Relaxed point defects in Ag2Al2Se3S (C2)

Each is one defect in a periodic cell, named by the atoms that it adds and removes. Nearby atoms may have rearranged, and its site needn't be the most stable one. Unless it was free, the lattice is the bulk crystal's, which may come from another functional.

As in place of one S atom (Ag12Al12AsS5Se18, charge +1), relaxed in r2SCAN:
48
Lattice="-3.3348 8.9735 -5.1742 3.3348 8.9735 5.1742 5.5535 0 -10.3734" pbc="T T T"
Se 3.313 7.376 -11.825
Se 3.306 13.378 -11.796
Ag 1.19 8.886 -11.195
Se 5.525 10.172 -10.306
Ag 3.746 5.968 -9.589
Ag 3.692 11.973 -9.548
Se 1.653 10.341 -9.021
Al 6.136 2.93 -8.435
Al 6.023 8.856 -8.367
Al 6.03 14.841 -8.405
As 4.167 1.668 -7.781
S 4.166 7.707 -7.779
S 4.166 13.711 -7.781
Al 2.308 8.857 -7.197
Al 2.303 14.843 -7.16
Al 2.197 2.931 -7.13
Se 0.534 13.315 -6.664
Se 0.528 7.365 -6.644
Se 6.679 10.34 -6.544
Ag 4.59 5.963 -5.975
Ag 4.64 11.972 -6.016
Ag -1.44 8.981 -5.927
Se 2.808 10.17 -5.256
Se 2.715 4.223 -5.183
Se 2.724 16.126 -5.176
Ag 0.879 6.002 -4.35
Ag 7.142 8.889 -4.37
Ag 1.029 11.967 -4.427
Se 5.029 13.38 -3.769
Se 5.021 7.378 -3.74
Se -0.973 10.385 -3.718
Al 3.196 2.882 -3.268
Al 3.222 8.9 -3.261
Al 3.223 14.839 -3.224
S 1.389 1.699 -2.596
S 1.39 7.742 -2.595
S 1.389 13.676 -2.595
Al -0.443 14.84 -1.963
Al -0.416 2.881 -1.919
Al -0.442 8.899 -1.926
Se 3.752 10.388 -1.469
Ag 1.9 6.004 -0.837
Ag 1.749 11.969 -0.762
Se 0.064 4.226 -0.006
Se 0.056 16.129 -0.012
Ag 4.219 8.978 0.737
Se 2.25 7.363 1.457
Se 2.246 13.313 1.477

As in place of one S atom (Ag24Al24AsS11Se36, charge -1), relaxed in r2SCAN:
96
Lattice="8.8884 8.9735 -5.1992 8.8884 -8.9735 -5.1992 -6.6697 -5.9823 -10.3484" pbc="T T T"
As 9.716 -4.406 -18.16
Al 7.863 -9.046 -17.513
Al 7.867 -3.129 -17.512
Se 6.116 -10.594 -16.983
Se 5.998 -4.573 -16.996
Ag 4.083 -8.99 -16.404
Ag 4.004 -2.981 -16.367
Ag 10.225 -6.023 -16.318
Se 2.271 -10.743 -15.568
Se 8.337 -7.766 -15.546
Se 8.286 -1.771 -15.541
Ag 6.485 -5.98 -14.782
Ag 12.571 -3.001 -14.796
Ag 6.473 -0.018 -14.717
Se 4.462 -7.58 -14.123
Se 10.581 -4.587 -14.059
Se 4.442 -1.616 -14.102
Al 2.679 -12.103 -13.597
Al 2.67 -6.092 -13.593
Al 8.791 -3.068 -13.61
Al 2.686 -0.073 -13.588
S 0.833 -7.263 -12.955
S 6.947 -4.237 -12.97
S 0.83 -1.218 -12.953
S 13.051 -1.236 -13.004
S 6.967 1.748 -12.957
S 6.959 -10.214 -12.94
Al 5.1 -9.051 -12.342
Al -1.006 -6.098 -12.314
Al 11.207 -6.064 -12.31
Al 5.099 -3.09 -12.334
Al 11.209 -0.093 -12.338
Al 5.107 2.905 -12.345
Se 3.359 -10.57 -11.851
Se -2.805 -7.583 -11.801
Se 9.438 -7.596 -11.829
Se 3.322 -4.609 -11.824
Se 9.44 -1.611 -11.818
Se 3.383 1.348 -11.806
Ag 1.293 -9.071 -11.191
Ag 7.428 -6.001 -11.202
Ag 1.314 -2.995 -11.199
Ag 13.504 -3.009 -11.234
Ag 7.414 -0.028 -11.191
Ag -4.819 -5.984 -11.121
Se 5.562 -7.739 -10.398
Se -0.514 -4.786 -10.374
Se 11.676 -4.781 -10.353
Se 5.561 -1.793 -10.371
Se 11.675 1.208 -10.39
Se 5.549 4.196 -10.37
Ag 9.814 -3.026 -9.559
Ag 15.884 -0.055 -9.643
Ag 9.815 2.948 -9.572
Ag 3.699 -6.011 -9.546
Ag -2.337 -2.998 -9.527
Ag 3.715 -0.029 -9.528
Se 1.68 -7.611 -8.927
Se -4.341 -4.579 -8.909
Se 7.788 -4.605 -8.932
Se 1.679 -1.611 -8.915
Se 13.834 -1.645 -8.946
Se 7.778 1.377 -8.917
Al 6.004 -9.045 -8.448
Al -0.081 -6.082 -8.413
Al 6.016 -3.094 -8.417
Al -0.1 -0.092 -8.405
Al 12.113 -0.081 -8.413
Al 6.007 2.902 -8.417
S 10.273 -7.236 -7.785
S 4.168 -4.243 -7.773
S 10.252 -1.237 -7.806
S 4.165 1.753 -7.763
S 10.256 4.743 -7.825
Al 8.425 5.894 -7.157
Al 8.431 -6.066 -7.142
Al 2.324 -3.081 -7.141
Al 8.413 -0.099 -7.142
Se 6.64 -7.58 -6.692
Se 0.553 -4.604 -6.639
Se 6.652 -1.633 -6.631
Se 6.65 4.374 -6.642
Ag 4.655 -5.994 -5.963
Ag -1.479 -3.031 -5.989
Ag 4.641 -0.031 -6.004
Se 2.761 -1.764 -5.194
Se 8.848 1.203 -5.184
Se 8.889 7.183 -5.211
Ag 7.044 -3.092 -4.366
Ag 0.903 -0.021 -4.358
Ag 7.016 2.985 -4.355
Se 4.97 -4.586 -3.714
Se -1.117 -1.61 -3.732
Se 5.009 1.37 -3.726
Al 3.224 -3.069 -3.237
Al 3.237 2.89 -3.202

As in place of one S atom (Ag24Al24AsS11Se36, atomic moments summing to 0.6 μB), relaxed in r2SCAN:
96
Lattice="8.8884 8.9735 -5.1992 8.8884 -8.9735 -5.1992 -6.6697 -5.9823 -10.3484" pbc="T T T"
As 9.718 -4.339 -18.156
Al 7.862 -9.066 -17.518
Al 7.788 -3.069 -17.496
Se 6.098 -10.591 -17.01
Se 5.993 -4.577 -16.991
Ag 4.099 -8.97 -16.387
Ag 10.174 -6.073 -16.363
Ag 3.991 -2.975 -16.366
Se 2.256 -10.723 -15.558
Se 2.247 1.192 -15.562
Se 8.303 -7.782 -15.545
Se 8.295 -1.752 -15.55
Ag 6.459 -5.985 -14.77
Ag 12.594 -2.996 -14.764
Ag 6.454 -0.002 -14.72
Se 10.556 -4.595 -14.156
Se 4.456 -7.586 -14.096
Se 4.448 -1.616 -14.099
Al 2.759 -12.04 -13.61
Al 2.671 -6.079 -13.59
Al 8.772 -3.07 -13.623
Al 2.685 -0.091 -13.588
S 0.827 -7.238 -12.954
S 6.944 -4.241 -12.973
S 0.829 -1.229 -12.955
S 13.056 -1.236 -12.982
S 6.965 1.746 -12.952
S 6.949 -10.213 -12.937
Al 11.204 -6.068 -12.359
Al 5.11 -9.04 -12.308
Al -1.016 -6.077 -12.318
Al 5.096 -3.091 -12.328
Al 11.204 -0.091 -12.343
Al 5.12 2.913 -12.339
Se 3.349 -10.558 -11.816
Se -2.798 -7.585 -11.805
Se 9.435 -7.583 -11.839
Se 3.322 -4.605 -11.818
Se 9.443 -1.626 -11.835
Se 3.362 1.371 -11.821
Ag 1.289 -9.019 -11.187
Ag 7.421 -5.997 -11.199
Ag 1.314 -3.001 -11.192
Ag 13.513 -3.008 -11.217
Ag 7.421 -0.036 -11.192
Ag -4.803 -5.981 -11.146
Se -0.524 -4.776 -10.373
Se 11.659 -4.77 -10.398
Se 5.561 -1.787 -10.374
Se 11.668 1.21 -10.392
Se 5.552 4.208 -10.371
Se 5.57 -7.736 -10.349
Ag 9.795 -3.032 -9.563
Ag 15.934 -0.094 -9.598
Ag 9.808 2.954 -9.576
Ag 3.693 -6 -9.544
Ag -2.332 -2.982 -9.542
Ag 3.71 -0.033 -9.544
Se 1.679 -7.6 -8.922
Se -4.338 -4.579 -8.919
Se 7.773 -4.616 -8.917
Se 1.676 -1.606 -8.919
Se 13.855 -1.619 -8.934
Se 7.78 1.38 -8.924
Al 6.016 -9.052 -8.401
Al -0.087 -6.073 -8.412
Al 6.009 -3.085 -8.413
Al -0.101 -0.099 -8.395
Al 12.096 -0.078 -8.421
Al 6.012 2.906 -8.42
S 10.273 -7.229 -7.796
S 4.16 -4.233 -7.776
S 10.251 -1.246 -7.81
S 4.163 1.753 -7.787
S 10.263 4.744 -7.825
Al 8.427 5.886 -7.165
Al 8.446 -6.062 -7.134
Al 2.315 -3.076 -7.14
Al 8.413 -0.093 -7.148
Se 6.661 -7.584 -6.599
Se 0.547 -4.599 -6.636
Se 6.649 -1.621 -6.636
Se 6.65 4.377 -6.642
Ag 4.625 -5.988 -5.991
Ag -1.473 -3.02 -5.98
Ag 4.639 -0.018 -6.018
Se 2.767 -1.755 -5.199
Se 8.856 1.204 -5.189
Ag 7.04 -3.038 -4.369
Ag 0.913 -0.015 -4.369
Ag 7.02 2.978 -4.365
Se 4.978 -4.578 -3.739
Se -1.108 -1.597 -3.721
Se 5.004 1.378 -3.745
Al 3.219 -3.058 -3.244
Al 3.231 2.896 -3.24

Pd in place of one Al atom (Ag12Al11PdS6Se18, charge -1, atomic moments summing to 1.6 μB), loosely relaxed in r2SCAN:
48
Lattice="-3.3348 8.9735 -5.1742 3.3348 8.9735 5.1742 5.5535 0 -10.3734" pbc="T T T"
Se 3.288 13.333 -11.924
Se 3.332 7.315 -11.828
Ag 1.331 8.803 -10.921
Se 5.449 10.134 -10.376
Se 5.485 16.181 -10.394
Ag 3.707 12.099 -9.67
Ag 3.792 5.848 -9.571
Se 1.767 10.399 -8.85
Pd 5.657 2.839 -8.59
Al 6.009 14.875 -8.457
Al 6.001 8.86 -8.435
S 4.178 7.681 -7.762
S 4.189 13.705 -7.766
S 4.036 1.516 -7.48
Al 2.354 8.864 -7.125
Al 2.339 14.857 -7.146
Al 2.284 2.8 -7.039
Se 6.665 10.407 -6.716
Se 0.536 7.38 -6.63
Se 0.594 13.327 -6.604
Ag 4.741 5.955 -5.898
Ag -1.477 8.954 -5.914
Ag 4.682 11.996 -5.934
Se 2.837 10.185 -5.185
Se 2.806 4.192 -5.145
Se 2.745 16.096 -5.139
Ag 0.945 5.936 -4.385
Ag 7.13 9.205 -4.397
Ag 0.932 11.858 -4.311
Se 5.091 7.425 -3.708
Se -1.131 10.38 -3.731
Se 5.055 13.315 -3.644
Al 3.261 2.885 -3.2
Al 3.255 8.887 -3.222
Al 3.247 14.82 -3.189
S 1.377 7.765 -2.669
S 1.409 1.736 -2.598
S 1.362 13.727 -2.605
Al -0.432 2.968 -2.043
Al -0.502 8.888 -2.015
Al -0.52 14.857 -1.977
Se 3.734 10.369 -1.413
Ag 1.957 6.044 -0.951
Ag 1.645 11.915 -0.869
Se 0.126 4.335 -0.218
Ag 4.276 8.965 0.789
Se 2.207 13.355 1.323
Se 2.243 7.384 1.41

Pd in place of one Al atom (Ag12Al11PdS6Se18, charge +1), loosely relaxed in r2SCAN:
48
Lattice="-3.3348 8.9735 -5.1742 3.3348 8.9735 5.1742 5.5535 0 -10.3734" pbc="T T T"
Se 3.259 13.304 -11.968
Se 3.291 7.327 -11.837
Ag 1.277 8.835 -10.919
Se 5.466 10.178 -10.353
Se 5.459 16.137 -10.421
Ag 3.66 12.086 -9.672
Ag 3.8 5.931 -9.629
Se 1.766 4.365 -8.84
Se 1.753 10.377 -8.842
Pd 5.695 2.872 -8.607
Al 6.004 14.844 -8.469
Al 6.001 8.874 -8.409
S 4.164 13.682 -7.801
S 4.19 7.665 -7.744
S 4.138 1.532 -7.514
Al 2.322 2.83 -7.07
Al 2.347 8.839 -7.111
Al 2.335 14.858 -7.136
Se 6.658 10.39 -6.654
Se 0.524 7.358 -6.6
Se 0.546 13.36 -6.605
Ag 4.709 5.928 -5.889
Ag -1.5 8.926 -5.916
Ag 4.689 12.025 -5.937
Se 2.837 10.211 -5.195
Se 2.828 4.178 -5.149
Se 2.746 16.092 -5.128
Ag 0.991 5.927 -4.367
Ag 0.936 11.836 -4.381
Ag 7.079 9.109 -4.337
Se 5.077 7.425 -3.716
Se -1.179 10.401 -3.741
Al 3.261 2.876 -3.184
Al 3.25 8.924 -3.222
Al 3.257 14.804 -3.184
S 1.339 7.826 -2.7
S 1.411 1.727 -2.555
S 1.372 13.669 -2.619
Al -0.488 14.849 -2.054
Al -0.445 2.922 -2.014
Al -0.529 8.907 -1.952
Se 3.815 10.363 -1.404
Ag 1.915 6.094 -1.011
Ag 1.723 11.918 -0.841
Se 0.155 4.36 -0.169
Ag 4.278 8.966 0.824
Se 2.231 7.391 1.375
Se 2.246 13.35 1.372

Pd in place of one Al atom (Ag12Al11PdS6Se18, charge +3, atomic moments summing to 1.5 μB), loosely relaxed in r2SCAN:
48
Lattice="-3.3348 8.9735 -5.1742 3.3348 8.9735 5.1742 5.5535 0 -10.3734" pbc="T T T"
Se 3.279 7.405 -11.837
Se 3.307 13.333 -11.839
Ag 1.231 8.947 -11.082
Se 5.532 16.173 -10.395
Se 5.523 10.2 -10.342
Ag 3.732 5.991 -9.664
Ag 3.711 12.027 -9.591
Se 1.718 10.368 -8.902
Pd 5.942 2.85 -8.464
Al 5.985 8.873 -8.381
Al 6.015 14.858 -8.433
S 4.168 7.649 -7.752
S 4.162 13.689 -7.784
S 4.121 1.631 -7.683
Al 2.308 8.828 -7.157
Al 2.279 2.882 -7.127
Al 2.314 14.86 -7.133
Se 0.505 7.35 -6.602
Se 6.615 10.37 -6.598
Se 0.498 13.366 -6.621
Ag 4.595 11.968 -5.968
Ag 4.68 5.92 -5.921
Ag -1.475 8.971 -5.941
Se 2.805 4.189 -5.187
Se 2.793 10.172 -5.203
Se 2.753 16.151 -5.165
Ag 0.966 5.925 -4.393
Ag 1.001 11.911 -4.434
Ag 7.085 8.987 -4.333
Se -1.025 10.374 -3.763
Se 5.075 13.358 -3.755
Se 5.072 7.39 -3.747
Al 3.229 2.872 -3.217
Al 3.251 8.883 -3.221
Al 3.247 14.843 -3.223
S 1.377 1.718 -2.569
S 1.381 7.727 -2.647
S 1.391 13.658 -2.615
Al -0.481 2.889 -1.986
Al -0.433 14.871 -2.005
Al -0.434 8.884 -1.923
Se 3.819 10.362 -1.434
Ag 1.836 6.012 -0.858
Ag 1.787 11.957 -0.802
Se 0.038 4.286 -0.052
Ag 4.246 8.962 0.796
Se 2.225 7.376 1.41
Se 2.245 13.353 1.42

Pd in place of one Al atom (Ag12Al11PdS6Se18, charge -3), loosely relaxed in r2SCAN:
48
Lattice="-3.3348 8.9735 -5.1742 3.3348 8.9735 5.1742 5.5535 0 -10.3734" pbc="T T T"
Se 3.285 7.398 -11.854
Se 3.258 13.504 -11.725
Ag 1.387 9.25 -11.172
Ag 3.884 5.865 -9.774
Ag 3.748 11.972 -9.687
Se 1.783 4.466 -8.807
Se 1.726 10.4 -8.823
Al 6.026 8.863 -8.47
Al 6.004 14.885 -8.437
S 3.709 1.082 -8.093
S 4.152 7.711 -7.867
S 4.169 13.717 -7.77
Pd 5.224 2.765 -7.699
Al 2.737 2.855 -7.2
Al 2.356 8.856 -7.109
Al 2.333 14.846 -7.054
Se 6.619 10.423 -6.781
Se 0.531 7.397 -6.578
Se 0.546 13.34 -6.536
Ag 4.659 6.135 -5.94
Ag 4.726 12.081 -5.857
Ag -1.257 9.244 -5.792
Se 2.921 10.161 -5.174
Se 2.821 4.212 -5.134
Se 2.866 16.18 -5.14
Ag 6.974 8.567 -4.944
Ag 0.84 11.667 -4.399
Ag 0.986 5.932 -4.294
Se 4.941 7.325 -3.617
Se -1.278 10.488 -3.54
Al 3.246 2.938 -3.183
Al 3.252 14.852 -3.192
Al 3.293 8.974 -3.105
S 1.375 13.684 -2.709
S 1.405 1.727 -2.644
S 1.425 7.781 -2.589
Al -0.478 8.912 -2.063
Al -0.394 2.976 -1.955
Al -0.476 14.811 -1.984
Se 3.872 10.556 -1.441
Ag 1.598 5.879 -0.918
Ag 1.752 11.986 -0.85
Se 0.215 16.127 -0.093
Se 0.075 4.031 0.036
Se -0.012 10.135 -0.036
Ag 4.243 8.971 0.645
Se 2.262 7.36 1.401
Se 2.218 13.36 1.401

Pd in place of one Al atom (Ag12Al11PdS6Se18, charge -2, atomic moments summing to 0.8 μB), loosely relaxed in r2SCAN:
48
Lattice="-3.3348 8.9735 -5.1742 3.3348 8.9735 5.1742 5.5535 0 -10.3734" pbc="T T T"
Se 3.365 7.296 -11.832
Ag 1.383 8.771 -10.884
Se 5.431 10.103 -10.406
Se 5.529 16.198 -10.386
Ag 3.736 12.144 -9.744
Ag 3.793 5.827 -9.529
Se 1.799 10.418 -8.85
Pd 5.342 2.865 -8.661
Al 6.001 8.863 -8.462
Al 6.018 14.878 -8.457
S 4.188 7.685 -7.76
S 4.202 13.698 -7.766
S 3.973 1.455 -7.434
Al 2.37 8.869 -7.13
Al 2.349 14.846 -7.147
Al 2.286 2.797 -7.03
Se 6.575 4.378 -6.805
Se 6.666 10.42 -6.755
Se 0.557 7.374 -6.654
Se 0.624 13.298 -6.596
Ag 4.809 6 -5.854
Ag 4.684 11.983 -5.926
Ag -1.374 8.982 -5.847
Se 2.838 10.172 -5.179
Se 2.816 4.204 -5.143
Se 2.748 16.095 -5.141
Ag 0.943 5.945 -4.396
Ag 7.221 9.27 -4.443
Ag 0.875 11.813 -4.258
Se 5.128 7.452 -3.674
Se -1.19 10.378 -3.692
Se 5.033 13.311 -3.636
Al 3.267 2.882 -3.208
Al 3.267 8.878 -3.212
Al 3.223 14.811 -3.189
S 1.424 1.72 -2.608
S 1.427 7.716 -2.638
S 1.331 13.743 -2.607
Al -0.411 2.973 -2.059
Al -0.475 8.87 -2.088
Al -0.568 14.852 -1.93
Se 3.691 10.398 -1.418
Ag 1.998 6.018 -0.88
Ag 1.583 11.922 -0.877
Se 0.108 4.337 -0.247
Ag 4.27 8.983 0.751
Se 2.213 13.354 1.299
Se 2.26 7.399 1.437

Pd in place of one Al atom (Ag12Al11PdS6Se18, atomic moments summing to 2.3 μB), loosely relaxed in r2SCAN:
48
Lattice="-3.3348 8.9735 -5.1742 3.3348 8.9735 5.1742 5.5535 0 -10.3734" pbc="T T T"
Se 3.286 7.412 -11.85
Se 3.36 13.372 -11.763
Ag 1.238 8.974 -11.14
Se 5.513 10.154 -10.366
Ag 3.7 6.002 -9.651
Ag 3.717 11.999 -9.543
Se 1.713 10.361 -8.897
Pd 5.959 2.855 -8.418
Al 6.01 8.862 -8.419
Al 6.012 14.88 -8.43
S 4.042 1.643 -7.762
S 4.175 7.687 -7.772
S 4.178 13.72 -7.751
Al 2.274 2.862 -7.125
Al 2.337 8.856 -7.144
Al 2.317 14.854 -7.12
Se 6.642 10.362 -6.667
Se 0.542 7.365 -6.624
Se 0.532 13.34 -6.617
Ag 4.687 5.94 -5.965
Ag -1.441 8.976 -5.955
Ag 4.659 11.972 -5.949
Se 2.799 4.176 -5.186
Se 2.827 10.156 -5.191
Se 2.762 16.162 -5.169
Ag 0.954 5.931 -4.392
Ag 6.993 8.955 -4.409
Ag 1.016 11.918 -4.382
Se -0.986 10.349 -3.759
Se 5.016 7.348 -3.723
Se 5.042 13.367 -3.712
Al 3.242 2.883 -3.222
Al 3.236 8.866 -3.217
Al 3.246 14.859 -3.22
S 1.387 1.745 -2.589
S 1.4 7.695 -2.602
S 1.393 13.718 -2.603
Al -0.472 2.915 -1.992
Al -0.432 8.875 -1.977
Al -0.448 14.88 -1.948
Se 3.792 10.362 -1.44
Ag 1.816 5.935 -0.825
Ag 1.742 11.945 -0.825
Se -0.039 4.248 -0.069
Se 0.004 16.201 -0.004
Ag 4.236 8.965 0.799
Se 2.238 7.356 1.431
Se 2.224 13.362 1.405

Pd in place of one Al atom (Ag12Al11PdS6Se18, charge +2, atomic moments summing to 0.8 μB), loosely relaxed in r2SCAN:
48
Lattice="-3.3348 8.9735 -5.1742 3.3348 8.9735 5.1742 5.5535 0 -10.3734" pbc="T T T"
Se 3.272 7.406 -11.848
Se 3.323 13.321 -11.842
Ag 1.231 8.938 -11.068
Se 5.526 16.165 -10.396
Se 5.52 10.185 -10.338
Ag 3.739 6.005 -9.675
Ag 3.703 12.028 -9.579
Se 1.723 10.368 -8.893
Pd 5.908 2.853 -8.467
Al 6.005 8.88 -8.382
Al 6.01 14.855 -8.436
S 4.186 7.659 -7.753
S 4.157 13.7 -7.778
S 4.103 1.619 -7.679
Al 2.278 2.881 -7.13
Al 2.327 8.833 -7.15
Al 2.307 14.86 -7.135
Se 0.516 7.354 -6.616
Se 6.641 10.366 -6.606
Se 0.491 13.368 -6.623
Ag 4.638 11.983 -5.96
Ag 4.691 5.912 -5.929
Ag -1.466 8.962 -5.923
Se 2.808 4.18 -5.187
Se 2.809 10.179 -5.209
Se 2.745 16.146 -5.166
Ag 0.973 5.929 -4.399
Ag 0.999 11.894 -4.442
Ag 7.053 8.972 -4.333
Se -1.041 10.384 -3.75
Se 5.043 7.384 -3.744
Se 5.081 13.372 -3.734
Al 3.235 2.874 -3.215
Al 3.235 8.896 -3.229
Al 3.247 14.834 -3.224
S 1.39 1.721 -2.564
S 1.369 7.739 -2.648
S 1.391 13.662 -2.622
Al -0.471 2.89 -1.986
Al -0.432 14.865 -2.009
Al -0.449 8.893 -1.924
Se 3.818 10.361 -1.434
Ag 1.822 6.016 -0.866
Ag 1.775 11.948 -0.809
Se 0.039 4.288 -0.058
Ag 4.244 8.965 0.801
Se 2.23 7.373 1.414
Se 2.249 13.356 1.421

Sb in place of one S atom (Ag12Al12S5SbSe18, charge +1), loosely relaxed in r2SCAN:
48
Lattice="-3.3348 8.9735 -5.1742 3.3348 8.9735 5.1742 5.5535 0 -10.3734" pbc="T T T"
Se 3.404 7.327 -11.831
Se 3.328 13.398 -11.81
Ag 1.387 8.684 -10.933
Se 5.479 10.172 -10.308
Ag 3.747 5.937 -9.553
Ag 3.701 12.024 -9.555
Se 1.68 10.386 -8.98
Al 6.216 2.94 -8.459
Al 6.014 8.87 -8.38
Al 6.037 14.849 -8.425
Sb 4.167 1.416 -7.779
S 4.167 7.712 -7.781
S 4.167 13.751 -7.781
Al 2.32 8.869 -7.183
Al 2.118 2.939 -7.104
Al 2.296 14.848 -7.139
Se 0.529 13.321 -6.661
Se 0.541 7.38 -6.646
Se 6.652 10.387 -6.582
Ag 4.585 5.937 -6.009
Ag 4.632 12.024 -6.007
Ag -1.387 9.03 -5.925
Se 2.852 10.174 -5.255
Se 2.703 4.231 -5.179
Se 2.659 16.149 -5.167
Ag 6.947 8.685 -4.629
Ag 0.871 6.009 -4.354
Ag 1.114 12.002 -4.448
Se 5.004 13.398 -3.751
Se 4.929 7.326 -3.731
Se -0.88 10.414 -3.731
Al 3.191 2.898 -3.262
Al 3.195 8.916 -3.251
Al 3.205 14.87 -3.225
S 1.39 1.709 -2.595
S 1.39 7.734 -2.594
S 1.391 13.69 -2.595
Al -0.425 14.868 -1.966
Al -0.411 2.897 -1.927
Al -0.415 8.915 -1.939
Se 3.659 10.415 -1.458
Ag 1.909 6.008 -0.835
Ag 1.663 12.002 -0.74
Se 0.075 4.231 -0.012
Se 0.12 16.148 -0.025
Ag 4.166 9.03 0.735
Se 2.239 7.38 1.458
Se 2.25 13.322 1.472

Sb in place of one S atom (Ag12Al12S5SbSe18, charge +3), loosely relaxed in r2SCAN:
48
Lattice="-3.3348 8.9735 -5.1742 3.3348 8.9735 5.1742 5.5535 0 -10.3734" pbc="T T T"
Se 3.419 7.347 -11.79
Se 3.419 13.296 -11.772
Ag 1.379 8.568 -10.823
Se 5.477 4.297 -10.315
Ag 3.608 6.13 -9.414
Ag 3.839 11.903 -9.424
Se 1.695 10.417 -9.006
Al 6.094 8.916 -8.371
Al 6.042 14.883 -8.402
S 4.172 13.775 -7.778
S 4.2 7.864 -7.727
Sb 3.459 1.093 -7.535
Al 2.29 8.946 -7.157
Al 2.197 3.374 -7.125
Al 2.279 14.83 -7.14
Se 0.597 7.328 -6.668
Se 6.706 10.411 -6.566
Se 0.533 13.3 -6.614
Ag 4.664 5.875 -6.256
Ag -1.39 8.919 -6.245
Ag 4.558 11.877 -6.153
Se 2.679 10.277 -5.182
Se 2.539 16.176 -5.176
Se 2.721 4.428 -5.112
Ag 6.858 8.653 -4.661
Ag 0.809 6.128 -4.258
Ag 0.642 11.904 -4.306
Se 4.954 13.434 -3.928
Se 4.902 7.208 -3.843
Se -1.235 10.149 -3.79
Al 3.219 8.843 -3.356
Al 3.236 2.953 -3.278
Al 3.18 14.888 -3.277
S 1.398 1.816 -2.622
S 1.41 13.638 -2.581
S 1.436 7.787 -2.506
Al -0.406 2.967 -1.913
Al -0.399 8.933 -1.874
Al -0.384 14.871 -1.882
Se 4.184 10.241 -1.539
Ag 1.851 5.937 -0.836
Ag 1.987 11.957 -0.788
Se 0.148 10.25 0.034
Se 0.104 16.215 0.011
Ag 4.076 9.017 0.946
Se 2.216 7.3 1.484
Se 2.255 13.357 1.464
Al 1.3 3.324 1.666

Sb in place of one S atom (Ag12Al12S5SbSe18, atomic moments summing to 0.6 μB), loosely relaxed in r2SCAN:
48
Lattice="-3.3348 8.9735 -5.1742 3.3348 8.9735 5.1742 5.5535 0 -10.3734" pbc="T T T"
Se 3.414 7.288 -11.816
Se 3.349 13.393 -11.843
Ag 1.396 8.703 -10.936
Se 5.45 10.158 -10.347
Ag 3.679 12.03 -9.581
Ag 3.748 5.894 -9.51
Se 1.699 10.379 -8.917
Al 6.183 2.916 -8.476
Al 6.004 8.877 -8.415
Al 6.033 14.852 -8.422
Sb 4.172 1.423 -7.784
S 4.166 7.714 -7.783
S 4.166 13.741 -7.782
Al 2.145 2.916 -7.088
Al 2.329 8.876 -7.148
Al 2.297 14.851 -7.142
Se 0.536 7.39 -6.63
Se 6.634 10.377 -6.645
Se 0.544 13.317 -6.629
Ag 4.584 5.894 -6.058
Ag 4.657 12.031 -5.981
Ag -1.431 9.023 -5.931
Se 2.707 4.218 -5.151
Se 2.883 10.159 -5.217
Se 2.675 16.15 -5.171
Ag 6.934 8.699 -4.626
Ag 1.137 11.977 -4.417
Ag 0.883 5.987 -4.348
Se 4.915 7.285 -3.749
Se -0.886 10.406 -3.746
Se 4.982 13.395 -3.72
Al 3.216 2.892 -3.235
Al 3.219 8.887 -3.225
Al 3.207 14.89 -3.219
S 1.389 1.72 -2.596
S 1.388 7.728 -2.596
S 1.388 13.713 -2.595
Al -0.438 2.891 -1.955
Al -0.442 8.888 -1.965
Al -0.431 14.89 -1.972
Se 3.658 10.406 -1.445
Ag 1.896 5.986 -0.848
Ag 1.64 11.981 -0.77
Se 0.071 4.217 -0.04
Se 0.102 16.15 -0.021
Ag 4.208 9.022 0.739
Se 2.24 7.388 1.437
Se 2.235 13.32 1.442

Sb in place of one S atom (Ag12Al12S5SbSe18, charge +2, atomic moments summing to 0.6 μB), loosely relaxed in r2SCAN:
48
Lattice="-3.3348 8.9735 -5.1742 3.3348 8.9735 5.1742 5.5535 0 -10.3734" pbc="T T T"
Se 3.43 7.32 -11.769
Se 3.412 13.289 -11.789
Ag 1.372 8.611 -10.883
Se 5.476 4.278 -10.336
Ag 3.614 6.095 -9.374
Ag 3.81 11.904 -9.414
Se 1.692 10.4 -8.957
Al 6.081 8.923 -8.398
Al 6.04 14.888 -8.399
S 4.167 13.783 -7.772
S 4.196 7.866 -7.725
Sb 3.567 1.213 -7.585
Al 2.203 3.375 -7.099
Al 2.29 8.952 -7.13
Al 2.271 14.855 -7.144
Se 0.594 7.33 -6.644
Se 6.694 10.395 -6.611
Se 0.542 13.297 -6.59
Ag 4.639 5.85 -6.28
Ag -1.426 8.901 -6.271
Ag 4.573 11.884 -6.142
Se 2.696 10.273 -5.161
Se 2.568 16.178 -5.172
Se 2.699 4.44 -5.079
Ag 6.862 8.666 -4.624
Ag 0.653 11.893 -4.286
Ag 0.789 6.127 -4.219
Se 4.93 13.44 -3.9
Se 4.875 7.184 -3.849
Se -1.234 10.137 -3.802
Al 3.248 2.951 -3.264
Al 3.262 8.855 -3.328
Al 3.171 14.906 -3.267
S 1.397 1.822 -2.624
S 1.403 13.65 -2.568
S 1.447 7.805 -2.501
Al -0.43 2.95 -1.943
Al -0.409 8.913 -1.88
Al -0.398 14.881 -1.887
Se 4.2 10.244 -1.536
Ag 1.85 5.927 -0.855
Ag 2.034 11.905 -0.821
Se 0.122 10.258 0.012
Se 0.095 16.209 0.011
Ag 4.1 9.01 0.917
Se 2.234 13.349 1.438
Se 2.215 7.307 1.469
Al 1.295 3.31 1.651
